Relaxed structures from a DFT study of an adlayer of NH on Mo(321)

They can include metastable forms and reference structures, such as a clean host or a free molecule. Learned potentials proposed many of the starting structures, and made any amorphous part.

A slab (HMo66N), relaxed in rev-vdW-DF2 with the first 30 atoms held:
68
Lattice="9.9571 0 0 -1.9914 11.1768 0 0 0 25" pbc="T T F"
Mo 0 0 6
Mo 7.966 1.863 6
Mo 5.974 3.726 6
Mo 3.983 5.588 6
Mo 1.991 7.451 6
Mo 0 9.314 6
Mo 2.987 0.532 6.841
Mo 0.996 2.395 6.841
Mo 8.961 4.258 6.841
Mo 6.97 6.121 6.841
Mo 4.978 7.983 6.841
Mo 2.987 9.846 6.841
Mo 5.974 1.065 7.683
Mo 3.983 2.927 7.683
Mo 1.991 4.79 7.683
Mo 0 6.653 7.683
Mo 7.966 8.516 7.683
Mo 5.974 10.379 7.683
Mo 8.961 1.597 8.525
Mo 6.97 3.46 8.525
Mo 4.978 5.322 8.525
Mo 2.987 7.185 8.525
Mo 0.996 9.048 8.525
Mo -0.996 10.911 8.525
Mo 3.983 0.266 9.366
Mo 1.991 2.129 9.366
Mo 0 3.992 9.366
Mo 7.966 5.854 9.366
Mo 5.974 7.717 9.366
Mo 3.983 9.58 9.366
Mo 6.991 0.793 10.215
Mo 4.999 2.653 10.217
Mo 3.008 4.511 10.223
Mo 1.019 6.368 10.225
Mo -0.974 8.24 10.209
Mo 6.99 10.106 10.214
Mo 0.031 1.308 11.073
Mo 8.002 3.16 11.062
Mo 6.01 5.028 11.073
Mo 4.02 6.891 11.067
Mo 2.031 8.752 11.068
Mo 0.043 10.623 11.06
Mo 3.037 1.841 11.899
Mo 1.02 3.699 11.93
Mo -0.987 5.565 11.904
Mo 7.007 7.435 11.898
Mo 5.012 9.29 11.897
Mo 3.035 11.155 11.91
Mo 8.007 0.532 12.781
Mo 6.019 2.384 12.769
Mo 4.029 4.238 12.777
Mo 2.006 6.084 12.79
Mo 0.04 7.985 12.754
Mo 7.988 9.823 12.762
Mo 1.002 1.002 13.465
Mo 6.955 4.816 13.472
Mo 4.939 6.689 13.484
Mo 2.953 8.522 13.48
Mo 0.982 10.386 13.484
Mo 8.937 2.934 13.562
Mo 3.947 1.596 14.225
Mo 1.951 3.336 14.246
Mo 7.959 7.194 14.228
Mo 5.939 9.028 14.213
Mo 3.985 10.878 14.217
Mo -0.097 5.429 14.261
N 0.158 3.644 15.253
H -0.098 3.328 16.196

A slab (HMo66N), relaxed in rev-vdW-DF2 with the first 30 atoms held:
68
Lattice="9.9571 0 0 -1.9914 11.1768 0 0 0 25" pbc="T T F"
Mo 0 0 6
Mo 7.966 1.863 6
Mo 5.974 3.726 6
Mo 3.983 5.588 6
Mo 1.991 7.451 6
Mo 0 9.314 6
Mo 2.987 0.532 6.841
Mo 0.996 2.395 6.841
Mo 8.961 4.258 6.841
Mo 6.97 6.121 6.841
Mo 4.978 7.983 6.841
Mo 2.987 9.846 6.841
Mo 5.974 1.065 7.683
Mo 3.983 2.927 7.683
Mo 1.991 4.79 7.683
Mo 0 6.653 7.683
Mo 7.966 8.516 7.683
Mo 5.974 10.379 7.683
Mo 8.961 1.597 8.525
Mo 6.97 3.46 8.525
Mo 4.978 5.322 8.525
Mo 2.987 7.185 8.525
Mo 0.996 9.048 8.525
Mo -0.996 10.911 8.525
Mo 3.983 0.266 9.366
Mo 1.991 2.129 9.366
Mo 0 3.992 9.366
Mo 7.966 5.854 9.366
Mo 5.974 7.717 9.366
Mo 3.983 9.58 9.366
Mo 6.992 0.789 10.208
Mo 4.984 2.664 10.219
Mo 3.015 4.511 10.224
Mo 1.019 6.385 10.22
Mo -0.971 8.242 10.216
Mo 6.994 10.108 10.214
Mo 0.047 1.308 11.073
Mo 8.008 3.164 11.053
Mo 6.012 5.025 11.068
Mo 4.019 6.879 11.072
Mo 2.03 8.753 11.067
Mo 0.047 10.62 11.074
Mo 3.018 1.856 11.933
Mo 1.014 3.733 11.887
Mo -0.972 5.57 11.905
Mo 7.003 7.439 11.894
Mo 5.014 9.293 11.901
Mo 3.023 11.147 11.895
Mo 6.044 2.353 12.731
Mo 7.998 0.509 12.768
Mo 2.01 6.097 12.775
Mo 0.015 7.987 12.771
Mo 7.99 9.834 12.769
Mo 4.024 4.258 12.881
Mo 0.983 1.097 13.477
Mo 8.911 2.939 13.48
Mo 6.956 4.814 13.466
Mo 4.97 6.676 13.473
Mo 2.957 8.542 13.477
Mo 0.987 10.372 13.492
Mo 4.051 1.589 14.223
Mo -0.05 5.295 14.246
Mo 7.928 7.173 14.216
Mo 5.961 9.012 14.216
Mo 3.952 10.898 14.231
Mo 1.793 3.516 14.287
N 3.711 3.477 14.945
H 4.189 3.968 15.707

A slab (HMo66N), relaxed in rev-vdW-DF2 with the first 30 atoms held:
68
Lattice="9.9571 0 0 -1.9914 11.1768 0 0 0 25" pbc="T T F"
Mo 0 0 6
Mo 7.966 1.863 6
Mo 5.974 3.726 6
Mo 3.983 5.588 6
Mo 1.991 7.451 6
Mo 0 9.314 6
Mo 2.987 0.532 6.841
Mo 0.996 2.395 6.841
Mo 8.961 4.258 6.841
Mo 6.97 6.121 6.841
Mo 4.978 7.983 6.841
Mo 2.987 9.846 6.841
Mo 5.974 1.065 7.683
Mo 3.983 2.927 7.683
Mo 1.991 4.79 7.683
Mo 0 6.653 7.683
Mo 7.966 8.516 7.683
Mo 5.974 10.379 7.683
Mo 8.961 1.597 8.525
Mo 6.97 3.46 8.525
Mo 4.978 5.322 8.525
Mo 2.987 7.185 8.525
Mo 0.996 9.048 8.525
Mo -0.996 10.911 8.525
Mo 3.983 0.266 9.366
Mo 1.991 2.129 9.366
Mo 0 3.992 9.366
Mo 7.966 5.854 9.366
Mo 5.974 7.717 9.366
Mo 3.983 9.58 9.366
Mo 6.989 0.784 10.218
Mo 4.998 2.652 10.214
Mo 3.008 4.512 10.216
Mo 1.019 6.375 10.206
Mo -0.979 8.251 10.233
Mo 6.989 10.105 10.207
Mo 0.031 1.304 11.071
Mo 7.995 3.163 11.066
Mo 6.013 5.026 11.073
Mo 4.023 6.886 11.062
Mo 2.035 8.769 11.069
Mo 0.035 10.612 11.082
Mo 5.025 -0.001 11.893
Mo 3.022 1.831 11.908
Mo 1.03 3.711 11.901
Mo -0.97 5.557 11.909
Mo 7.011 7.443 11.911
Mo 5.018 9.299 11.911
Mo 0.109 7.907 12.748
Mo 8 0.51 12.784
Mo 6.002 2.397 12.784
Mo 4.002 4.232 12.77
Mo 2.03 6.105 12.778
Mo 7.967 9.871 12.832
Mo 0.938 1.182 13.493
Mo 8.917 2.949 13.491
Mo 6.918 4.795 13.497
Mo 4.972 6.647 13.483
Mo 2.99 8.543 13.462
Mo 0.902 10.377 13.536
Mo 3.937 1.537 14.22
Mo 1.972 3.458 14.232
Mo -0.047 5.277 14.218
Mo 7.988 7.252 14.194
Mo 3.918 10.882 14.222
Mo 5.849 9.032 14.252
N -0.652 9.086 14.35
H -0.561 9.189 15.372

A slab (H4Mo66N4), relaxed in rev-vdW-DF2 with the first 30 atoms held:
74
Lattice="9.9571 0 0 -1.9914 11.1768 0 0 0 25" pbc="T T F"
Mo 0 0 6
Mo 7.966 1.863 6
Mo 5.974 3.726 6
Mo 3.983 5.588 6
Mo 1.991 7.451 6
Mo 0 9.314 6
Mo 2.987 0.532 6.841
Mo 0.996 2.395 6.841
Mo 8.961 4.258 6.841
Mo 6.97 6.121 6.841
Mo 4.978 7.983 6.841
Mo 2.987 9.846 6.841
Mo 5.974 1.065 7.683
Mo 3.983 2.927 7.683
Mo 1.991 4.79 7.683
Mo 0 6.653 7.683
Mo 7.966 8.516 7.683
Mo 5.974 10.379 7.683
Mo 8.961 1.597 8.525
Mo 6.97 3.46 8.525
Mo 4.978 5.322 8.525
Mo 2.987 7.185 8.525
Mo 0.996 9.048 8.525
Mo -0.996 10.911 8.525
Mo 3.983 0.266 9.366
Mo 1.991 2.129 9.366
Mo 0 3.992 9.366
Mo 7.966 5.854 9.366
Mo 5.974 7.717 9.366
Mo 3.983 9.58 9.366
Mo 6.996 0.783 10.225
Mo 4.999 2.649 10.228
Mo 3.01 4.518 10.213
Mo 1.018 6.381 10.215
Mo -0.973 8.242 10.206
Mo 6.974 10.104 10.226
Mo 7.992 3.151 11.043
Mo 4.027 6.897 11.049
Mo 0.045 10.617 11.027
Mo 0.026 1.301 11.07
Mo 6.001 5.028 11.068
Mo 2.031 8.764 11.086
Mo 2.994 1.831 11.885
Mo 1.018 3.712 11.899
Mo -0.98 5.56 11.879
Mo 6.996 7.425 11.909
Mo 5.003 9.298 11.946
Mo 3.016 11.165 11.934
Mo 8.025 0.561 12.84
Mo 5.984 2.353 12.782
Mo 4.039 4.267 12.767
Mo 2.025 6.072 12.77
Mo 0.079 7.971 12.756
Mo 8.039 9.767 12.75
Mo 1.014 0.996 13.43
Mo 6.981 4.717 13.445
Mo 8.95 2.945 13.547
Mo 4.958 6.646 13.548
Mo 3.023 8.449 13.474
Mo 0.922 10.377 13.557
Mo 1.944 3.386 14.227
Mo -0.085 5.404 14.248
Mo 7.954 7.102 14.22
Mo 3.843 1.699 14.26
Mo 5.973 9.158 14.341
Mo 3.763 10.869 14.371
N 5.704 11.066 14.874
N 6.149 7.317 15.219
N 0.149 3.598 15.262
N 1.981 11.046 15.294
H 8.164 0.437 15.6
H -0.109 3.282 16.204
H 5.859 7.009 16.154
H 1.683 10.695 16.212

A slab (H4Mo66N4), relaxed in rev-vdW-DF2 with the first 30 atoms held:
74
Lattice="9.9571 0 0 -1.9914 11.1768 0 0 0 25" pbc="T T F"
Mo 0 0 6
Mo 7.966 1.863 6
Mo 5.974 3.726 6
Mo 3.983 5.588 6
Mo 1.991 7.451 6
Mo 0 9.314 6
Mo 2.987 0.532 6.841
Mo 0.996 2.395 6.841
Mo 8.961 4.258 6.841
Mo 6.97 6.121 6.841
Mo 4.978 7.983 6.841
Mo 2.987 9.846 6.841
Mo 5.974 1.065 7.683
Mo 3.983 2.927 7.683
Mo 1.991 4.79 7.683
Mo 0 6.653 7.683
Mo 7.966 8.516 7.683
Mo 5.974 10.379 7.683
Mo 8.961 1.597 8.525
Mo 6.97 3.46 8.525
Mo 4.978 5.322 8.525
Mo 2.987 7.185 8.525
Mo 0.996 9.048 8.525
Mo -0.996 10.911 8.525
Mo 3.983 0.266 9.366
Mo 1.991 2.129 9.366
Mo 0 3.992 9.366
Mo 7.966 5.854 9.366
Mo 5.974 7.717 9.366
Mo 3.983 9.58 9.366
Mo 6.986 0.791 10.215
Mo 4.989 2.646 10.224
Mo 3.005 4.52 10.213
Mo 1.01 6.374 10.218
Mo -0.97 8.239 10.204
Mo 6.981 10.111 10.239
Mo 7.989 3.16 11.046
Mo 0.04 10.633 11.048
Mo 0.021 1.305 11.085
Mo 5.992 5.028 11.068
Mo 4.018 6.891 11.051
Mo 2.03 8.756 11.064
Mo 3.011 1.856 11.879
Mo 1.014 3.698 11.916
Mo -0.983 5.566 11.895
Mo 6.992 7.425 11.908
Mo 5.017 9.295 11.914
Mo 3.015 11.157 11.918
Mo 8.093 9.734 12.749
Mo 7.996 0.575 12.832
Mo 5.998 2.335 12.789
Mo 4.033 4.261 12.769
Mo 2.019 6.059 12.77
Mo 0.083 7.983 12.766
Mo 0.964 0.981 13.503
Mo 6.96 4.732 13.45
Mo 4.931 6.671 13.55
Mo 2.984 8.431 13.464
Mo 1.005 10.396 13.548
Mo 8.896 3.021 13.582
Mo 1.907 3.364 14.238
Mo 7.878 7.117 14.229
Mo 3.835 1.686 14.264
Mo -0.099 5.447 14.266
Mo 5.984 9.263 14.304
Mo 3.845 10.777 14.27
N 7.33 10.94 14.351
N 6.037 7.417 15.221
N 0.12 3.647 15.285
N 2.104 11.092 15.313
H 7.471 11.107 15.361
H -0.159 3.349 16.228
H 5.725 7.129 16.156
H 1.803 10.777 16.242

A slab (H4Mo66N4), relaxed in rev-vdW-DF2 with the first 30 atoms held:
74
Lattice="9.9571 0 0 -1.9914 11.1768 0 0 0 25" pbc="T T F"
Mo 0 0 6
Mo 7.966 1.863 6
Mo 5.974 3.726 6
Mo 3.983 5.588 6
Mo 1.991 7.451 6
Mo 0 9.314 6
Mo 2.987 0.532 6.841
Mo 0.996 2.395 6.841
Mo 8.961 4.258 6.841
Mo 6.97 6.121 6.841
Mo 4.978 7.983 6.841
Mo 2.987 9.846 6.841
Mo 5.974 1.065 7.683
Mo 3.983 2.927 7.683
Mo 1.991 4.79 7.683
Mo 0 6.653 7.683
Mo 7.966 8.516 7.683
Mo 5.974 10.379 7.683
Mo 8.961 1.597 8.525
Mo 6.97 3.46 8.525
Mo 4.978 5.322 8.525
Mo 2.987 7.185 8.525
Mo 0.996 9.048 8.525
Mo -0.996 10.911 8.525
Mo 3.983 0.266 9.366
Mo 1.991 2.129 9.366
Mo 0 3.992 9.366
Mo 7.966 5.854 9.366
Mo 5.974 7.717 9.366
Mo 3.983 9.58 9.366
Mo 6.978 0.803 10.21
Mo 5.006 2.658 10.217
Mo 3.011 4.522 10.214
Mo 1.004 6.376 10.226
Mo -0.967 8.236 10.22
Mo 6.994 10.102 10.222
Mo 8.013 3.164 11.046
Mo 4.02 6.882 11.037
Mo 0.033 1.305 11.051
Mo 6.01 5.027 11.088
Mo 2.033 8.748 11.063
Mo 0.038 10.62 11.06
Mo 5.009 0.006 11.902
Mo 3.012 1.863 11.861
Mo 1.01 3.697 11.918
Mo -0.976 5.586 11.938
Mo 6.985 7.447 11.925
Mo 4.969 9.275 11.883
Mo 8.038 0.527 12.723
Mo 6.03 2.392 12.845
Mo 4.031 4.23 12.771
Mo 2.052 6.071 12.755
Mo 0.043 8.014 12.818
Mo 7.962 9.796 12.774
Mo 0.977 0.981 13.451
Mo 8.974 2.912 13.536
Mo 7.02 4.752 13.461
Mo 4.891 6.65 13.548
Mo 2.994 8.509 13.452
Mo 1.011 10.401 13.463
Mo 1.957 3.347 14.24
Mo 4.027 10.946 14.216
Mo 3.798 1.626 14.278
Mo -0.024 5.441 14.336
Mo 5.83 9.162 14.263
Mo 7.732 7.156 14.372
N -0.287 7.355 14.862
N 5.712 1.651 14.954
N 0.165 3.622 15.235
N 5.946 7.345 15.291
H 0.202 7.924 15.559
H 6.197 2.186 15.682
H -0.125 3.31 16.168
H 5.641 7.011 16.212

A slab (H4Mo66N4), relaxed in rev-vdW-DF2 with the first 30 atoms held:
74
Lattice="9.9571 0 0 -1.9914 11.1768 0 0 0 25" pbc="T T F"
Mo 0 0 6
Mo 7.966 1.863 6
Mo 5.974 3.726 6
Mo 3.983 5.588 6
Mo 1.991 7.451 6
Mo 0 9.314 6
Mo 2.987 0.532 6.841
Mo 0.996 2.395 6.841
Mo 8.961 4.258 6.841
Mo 6.97 6.121 6.841
Mo 4.978 7.983 6.841
Mo 2.987 9.846 6.841
Mo 5.974 1.065 7.683
Mo 3.983 2.927 7.683
Mo 1.991 4.79 7.683
Mo 0 6.653 7.683
Mo 7.966 8.516 7.683
Mo 5.974 10.379 7.683
Mo 8.961 1.597 8.525
Mo 6.97 3.46 8.525
Mo 4.978 5.322 8.525
Mo 2.987 7.185 8.525
Mo 0.996 9.048 8.525
Mo -0.996 10.911 8.525
Mo 3.983 0.266 9.366
Mo 1.991 2.129 9.366
Mo 0 3.992 9.366
Mo 7.966 5.854 9.366
Mo 5.974 7.717 9.366
Mo 3.983 9.58 9.366
Mo 6.998 0.783 10.223
Mo 4.988 2.648 10.236
Mo 3.013 4.508 10.224
Mo 1.024 6.38 10.223
Mo -0.974 8.243 10.191
Mo 6.978 10.123 10.214
Mo 7.998 3.145 11.039
Mo 0.057 10.619 11.032
Mo 0.04 1.312 11.086
Mo 6.007 5.016 11.056
Mo 4.024 6.885 11.054
Mo 2.035 8.76 11.066
Mo 3 1.849 11.94
Mo 1.01 3.729 11.922
Mo 8.952 5.56 11.88
Mo 7.011 7.43 11.865
Mo 5.016 9.3 11.906
Mo 3.017 11.161 11.947
Mo 0.05 7.995 12.749
Mo 8.057 9.806 12.702
Mo 6.037 2.33 12.769
Mo 4.021 4.296 12.82
Mo 1.978 6.077 12.777
Mo 8.022 0.535 12.875
Mo 1.039 1.017 13.447
Mo 6.964 4.806 13.437
Mo 8.889 2.931 13.541
Mo 4.998 6.643 13.482
Mo 3.034 8.437 13.453
Mo 0.955 10.341 13.534
Mo -0.155 5.441 14.242
Mo 7.943 7.198 14.235
Mo 6.042 9.001 14.19
Mo 3.928 1.718 14.325
Mo 1.751 3.452 14.369
Mo 3.808 10.81 14.389
N 3.697 3.633 14.864
N 5.748 10.902 14.894
N -0.029 3.633 15.288
N 2.01 11.072 15.252
H 4.186 4.193 15.569
H 8.208 0.222 15.656
H -0.315 3.316 16.221
H 1.682 10.747 16.168

A slab (H6Mo66N6), relaxed in rev-vdW-DF2 with the first 30 atoms held:
78
Lattice="9.9571 0 0 -1.9914 11.1768 0 0 0 25" pbc="T T F"
Mo 0 0 6
Mo 7.966 1.863 6
Mo 5.974 3.726 6
Mo 3.983 5.588 6
Mo 1.991 7.451 6
Mo 0 9.314 6
Mo 2.987 0.532 6.841
Mo 0.996 2.395 6.841
Mo 8.961 4.258 6.841
Mo 6.97 6.121 6.841
Mo 4.978 7.983 6.841
Mo 2.987 9.846 6.841
Mo 5.974 1.065 7.683
Mo 3.983 2.927 7.683
Mo 1.991 4.79 7.683
Mo 0 6.653 7.683
Mo 7.966 8.516 7.683
Mo 5.974 10.379 7.683
Mo 8.961 1.597 8.525
Mo 6.97 3.46 8.525
Mo 4.978 5.322 8.525
Mo 2.987 7.185 8.525
Mo 0.996 9.048 8.525
Mo -0.996 10.911 8.525
Mo 3.983 0.266 9.366
Mo 1.991 2.129 9.366
Mo 0 3.992 9.366
Mo 7.966 5.854 9.366
Mo 5.974 7.717 9.366
Mo 3.983 9.58 9.366
Mo 6.997 0.786 10.211
Mo 4.995 2.655 10.218
Mo 2.993 4.514 10.221
Mo 1.023 6.375 10.211
Mo -0.979 8.244 10.218
Mo 6.976 10.102 10.221
Mo 0.041 1.299 11.043
Mo 5.995 5.046 11.033
Mo 4.023 6.887 11.043
Mo 0.02 10.634 11.034
Mo 7.991 3.181 11.07
Mo 2.017 8.77 11.07
Mo 2.987 1.824 11.907
Mo 1.022 3.728 11.947
Mo -0.969 5.568 11.912
Mo 6.97 7.412 11.907
Mo 5.005 9.316 11.947
Mo 3.013 11.156 11.912
Mo 5.993 2.373 12.719
Mo 0.018 7.961 12.719
Mo 8.024 0.587 12.796
Mo 4.053 4.239 12.773
Mo 2.05 6.175 12.796
Mo 8.035 9.828 12.773
Mo 1.037 1.063 13.549
Mo 9.003 2.877 13.472
Mo 6.892 4.712 13.523
Mo 5.02 6.652 13.549
Mo 3.029 8.466 13.472
Mo 0.917 10.301 13.523
Mo 3.953 1.598 14.226
Mo 7.936 7.187 14.226
Mo 2.001 3.687 14.335
Mo 5.983 9.275 14.335
Mo -0.267 5.352 14.397
Mo 3.716 10.941 14.397
N 7.655 0.021 14.878
N 1.681 5.61 14.878
N 8.216 4.046 15.01
N 2.242 9.634 15.01
N 2.155 1.87 15.226
N 6.138 7.459 15.226
H 8.144 0.582 15.582
H 2.17 6.17 15.582
H 7.88 3.825 15.953
H 1.906 9.414 15.953
H 1.919 1.576 16.18
H 5.902 7.165 16.18

A slab (H6Mo66N6), relaxed in rev-vdW-DF2 with the first 30 atoms held:
78
Lattice="9.9571 0 0 -1.9914 11.1768 0 0 0 25" pbc="T T F"
Mo 0 0 6
Mo 7.966 1.863 6
Mo 5.974 3.726 6
Mo 3.983 5.588 6
Mo 1.991 7.451 6
Mo 0 9.314 6
Mo 2.987 0.532 6.841
Mo 0.996 2.395 6.841
Mo 8.961 4.258 6.841
Mo 6.97 6.121 6.841
Mo 4.978 7.983 6.841
Mo 2.987 9.846 6.841
Mo 5.974 1.065 7.683
Mo 3.983 2.927 7.683
Mo 1.991 4.79 7.683
Mo 0 6.653 7.683
Mo 7.966 8.516 7.683
Mo 5.974 10.379 7.683
Mo 8.961 1.597 8.525
Mo 6.97 3.46 8.525
Mo 4.978 5.322 8.525
Mo 2.987 7.185 8.525
Mo 0.996 9.048 8.525
Mo -0.996 10.911 8.525
Mo 3.983 0.266 9.366
Mo 1.991 2.129 9.366
Mo 0 3.992 9.366
Mo 7.966 5.854 9.366
Mo 5.974 7.717 9.366
Mo 3.983 9.58 9.366
Mo 6.999 0.782 10.211
Mo 4.992 2.658 10.228
Mo 3.016 4.507 10.211
Mo 1.009 6.384 10.228
Mo -0.967 8.233 10.21
Mo 6.983 10.11 10.228
Mo 8.012 3.152 11.023
Mo 4.029 6.878 11.023
Mo 0.046 10.603 11.023
Mo 0.042 1.302 11.073
Mo 6.016 5.027 11.072
Mo 2.033 8.753 11.072
Mo 2.995 1.836 11.917
Mo 1.02 3.72 11.918
Mo -0.989 5.562 11.917
Mo 6.995 7.445 11.918
Mo 4.986 9.287 11.917
Mo 3.012 11.171 11.918
Mo 6.03 2.329 12.741
Mo 2.047 6.055 12.741
Mo 8.021 9.781 12.742
Mo 8.023 0.554 12.818
Mo 4.04 4.28 12.818
Mo 0.057 8.006 12.818
Mo 1.051 0.991 13.437
Mo 7.026 4.715 13.437
Mo 3.042 8.441 13.437
Mo 8.92 2.907 13.52
Mo 4.937 6.631 13.52
Mo 0.954 10.357 13.519
Mo 3.935 1.706 14.305
Mo -0.048 5.431 14.305
Mo 5.927 9.156 14.305
Mo 1.803 3.422 14.358
Mo 7.778 7.147 14.358
Mo 3.795 10.873 14.358
N 3.742 3.618 14.875
N -0.241 7.344 14.875
N 5.734 11.068 14.874
N 0.007 3.59 15.249
N 5.981 7.314 15.248
N 1.999 11.041 15.248
H 8.209 0.443 15.586
H 4.226 4.169 15.587
H 0.243 7.895 15.586
H -0.322 3.292 16.172
H 5.653 7.016 16.171
H 1.671 10.743 16.172

A slab (H6Mo66N6), relaxed in rev-vdW-DF2 with the first 30 atoms held:
78
Lattice="9.9571 0 0 -1.9914 11.1768 0 0 0 25" pbc="T T F"
Mo 0 0 6
Mo 7.966 1.863 6
Mo 5.974 3.726 6
Mo 3.983 5.588 6
Mo 1.991 7.451 6
Mo 0 9.314 6
Mo 2.987 0.532 6.841
Mo 0.996 2.395 6.841
Mo 8.961 4.258 6.841
Mo 6.97 6.121 6.841
Mo 4.978 7.983 6.841
Mo 2.987 9.846 6.841
Mo 5.974 1.065 7.683
Mo 3.983 2.927 7.683
Mo 1.991 4.79 7.683
Mo 0 6.653 7.683
Mo 7.966 8.516 7.683
Mo 5.974 10.379 7.683
Mo 8.961 1.597 8.525
Mo 6.97 3.46 8.525
Mo 4.978 5.322 8.525
Mo 2.987 7.185 8.525
Mo 0.996 9.048 8.525
Mo -0.996 10.911 8.525
Mo 3.983 0.266 9.366
Mo 1.991 2.129 9.366
Mo 0 3.992 9.366
Mo 7.966 5.854 9.366
Mo 5.974 7.717 9.366
Mo 3.983 9.58 9.366
Mo 6.991 0.787 10.207
Mo 4.983 2.658 10.224
Mo 3.011 4.51 10.214
Mo 1.016 6.379 10.22
Mo -0.969 8.231 10.218
Mo 6.982 10.101 10.213
Mo 7.987 3.173 11.023
Mo 5.997 5.027 11.049
Mo 4.013 6.884 11.043
Mo 0.047 10.615 11.027
Mo 0.033 1.313 11.076
Mo 2.033 8.761 11.082
Mo 2.999 1.848 11.94
Mo 1.033 3.715 11.916
Mo -0.973 5.545 11.896
Mo 6.978 7.411 11.907
Mo 5 9.298 11.93
Mo 3 11.173 11.922
Mo 2.058 6.107 12.746
Mo 8.053 9.788 12.744
Mo 7.999 0.542 12.754
Mo 6.026 2.367 12.755
Mo 4.05 4.325 12.811
Mo 0.066 7.949 12.788
Mo 1.023 0.982 13.479
Mo 8.913 2.873 13.528
Mo 7.039 4.682 13.519
Mo 5.019 6.668 13.537
Mo 3.03 8.466 13.466
Mo 0.93 10.369 13.539
Mo -0.012 5.314 14.246
Mo 3.953 1.801 14.312
Mo 7.903 7.157 14.251
Mo 5.992 9.206 14.314
Mo 3.779 10.92 14.34
Mo 1.752 3.477 14.389
N 5.724 11.107 14.846
N 3.702 3.74 14.875
N 0.263 2.193 15.023
N 6.088 7.416 15.232
N 1.984 11.117 15.227
N 8.132 5.367 15.265
H 8.204 0.508 15.534
H 4.171 4.283 15.605
H 0.018 2.028 16.005
H 7.888 5.064 16.215
H 5.834 7.118 16.18
H 1.665 10.805 16.15

A slab (H6Mo66N6), relaxed in rev-vdW-DF2 with the first 30 atoms held:
78
Lattice="9.9571 0 0 -1.9914 11.1768 0 0 0 25" pbc="T T F"
Mo 0 0 6
Mo 7.966 1.863 6
Mo 5.974 3.726 6
Mo 3.983 5.588 6
Mo 1.991 7.451 6
Mo 0 9.314 6
Mo 2.987 0.532 6.841
Mo 0.996 2.395 6.841
Mo 8.961 4.258 6.841
Mo 6.97 6.121 6.841
Mo 4.978 7.983 6.841
Mo 2.987 9.846 6.841
Mo 5.974 1.065 7.683
Mo 3.983 2.927 7.683
Mo 1.991 4.79 7.683
Mo 0 6.653 7.683
Mo 7.966 8.516 7.683
Mo 5.974 10.379 7.683
Mo 8.961 1.597 8.525
Mo 6.97 3.46 8.525
Mo 4.978 5.322 8.525
Mo 2.987 7.185 8.525
Mo 0.996 9.048 8.525
Mo -0.996 10.911 8.525
Mo 3.983 0.266 9.366
Mo 1.991 2.129 9.366
Mo 0 3.992 9.366
Mo 7.966 5.854 9.366
Mo 5.974 7.717 9.366
Mo 3.983 9.58 9.366
Mo 6.99 0.793 10.214
Mo 4.99 2.658 10.223
Mo 3.018 4.511 10.202
Mo 1.013 6.403 10.208
Mo -0.971 8.239 10.214
Mo 6.986 10.107 10.219
Mo 4.037 6.875 11.028
Mo 0.038 10.603 11.035
Mo 0.043 1.304 11.077
Mo 8.008 3.162 11.069
Mo 6.01 5.019 11.078
Mo 2.033 8.759 11.067
Mo 1.044 3.724 11.841
Mo 2.993 1.833 11.918
Mo -0.969 5.566 11.897
Mo 6.991 7.456 11.922
Mo 4.987 9.292 11.92
Mo 2.998 11.17 11.919
Mo 2.069 6.076 12.702
Mo 8.026 0.467 12.761
Mo 6.007 2.319 12.8
Mo 4.037 4.281 12.84
Mo 0.061 7.989 12.836
Mo 8.028 9.786 12.759
Mo 3.037 8.459 13.428
Mo 0.997 1.085 13.462
Mo 8.935 2.878 13.538
Mo 7.023 4.824 13.515
Mo 4.964 6.626 13.534
Mo 0.925 10.341 13.523
Mo 0.031 5.304 14.185
Mo 3.892 1.7 14.312
Mo 1.798 3.505 14.253
Mo 5.91 9.155 14.331
Mo 7.815 7.141 14.386
Mo 3.76 10.874 14.359
N 7.112 3.028 14.493
N 3.738 3.602 14.935
N -0.203 7.222 14.89
N 5.698 11.074 14.857
N 1.957 11.037 15.249
N 6.013 7.355 15.273
H 8.239 0.479 15.498
H 6.879 2.746 15.45
H 0.277 7.75 15.622
H 4.253 4.116 15.656
H 5.686 7.033 16.188
H 1.622 10.733 16.168
